Relaxed structures: R-3m AgScO2(0001) on P63/mmc WSe2(0001)

2 cells of AgScO2(0001) on 2 of WSe2(0001), with [11-20] along [11-20]; the film is strained by +3.1% and +3.1% in the plane and −1.3% along its normal. The learned potential PET-MAD placed the film on the substrate, for up to three pairs of terminations. DFT then relaxed up to 6 Å on each side of the interface, with the rest of the substrate held and the rest of the film rigid, and the same atoms of each slab alone.

The interface (6 Ag, 12 O, 6 Sc, 16 Se and 8 W atoms), relaxed in r2SCAN+rVV10:
48
Lattice="3.2993 0 0 0 5.7146 0 0 0 56" pbc="T T F"
Se 1.656 0.946 6.762
Se 0.006 3.803 6.762
W 0.004 1.898 8.426
W 1.653 4.755 8.426
Se 1.653 0.945 10.086
Se 0.004 3.803 10.086
Se 0 1.905 13.402
Se 1.65 4.762 13.402
W 1.65 0.952 15.068
W 0 3.81 15.068
Se 0 1.905 16.735
Se 1.65 4.762 16.735
Se 1.65 0.952 19.944
Se 0 3.81 19.944
W 0 1.905 21.61
W 1.65 4.762 21.61
Se 1.65 0.952 23.276
Se 0 3.81 23.276
Se 0.013 0.027 26.54
Se 1.662 2.882 26.524
W 0.013 1.948 28.195
W 1.663 4.772 28.194
Se 0.013 0.028 29.834
Se 1.662 2.881 29.882
Ag 0.029 0.346 32.283
O 1.68 4.995 33.674
O 0.032 2.038 33.767
Sc 0.032 3.962 34.647
Sc 1.681 1.152 34.817
O 0.032 0.135 35.719
O 1.681 3.078 35.695
Ag 0.033 0.185 37.769
Ag 1.683 3.043 37.769
O 0.035 0.186 39.833
O 1.685 3.044 39.833
Sc 0.035 2.092 40.825
Sc 1.685 4.949 40.825
O 1.685 1.14 41.817
O 0.035 3.998 41.817
Ag 1.683 1.138 43.881
Ag 0.033 3.995 43.881
O 1.687 1.114 45.943
O 0.036 4.029 45.935
Sc 1.686 3.018 46.858
Sc 0.037 0.219 46.976
O 0.037 2.107 47.879
O 1.686 4.935 47.97
Ag 0.04 3.899 49.274

The strained slab of R-3m AgScO2(0001) alone (6 Ag, 12 O and 6 Sc atoms), relaxed in r2SCAN+rVV10:
24
Lattice="3.2993 0 0 0 5.7146 0 0 0 30.24" pbc="T T F"
Ag 0.045 0.325 6.621
O 1.693 4.989 7.956
O 0.043 2.08 8.062
Sc 0.043 3.981 8.95
Sc 1.693 1.181 9.097
O 0.043 0.163 10.007
O 1.693 3.094 9.994
Ag 0.041 0.204 12.063
Ag 1.691 3.062 12.063
O 0.042 0.206 14.127
O 1.692 3.063 14.127
Sc 0.042 2.111 15.119
Sc 1.692 4.969 15.119
O 1.692 1.159 16.111
O 0.042 4.017 16.111
Ag 1.691 1.157 18.175
Ag 0.041 4.014 18.175
O 1.694 1.133 20.238
O 0.044 4.048 20.229
Sc 1.693 3.037 21.153
Sc 0.044 0.238 21.27
O 0.045 2.127 22.173
O 1.693 4.954 22.264
Ag 0.048 3.918 23.568
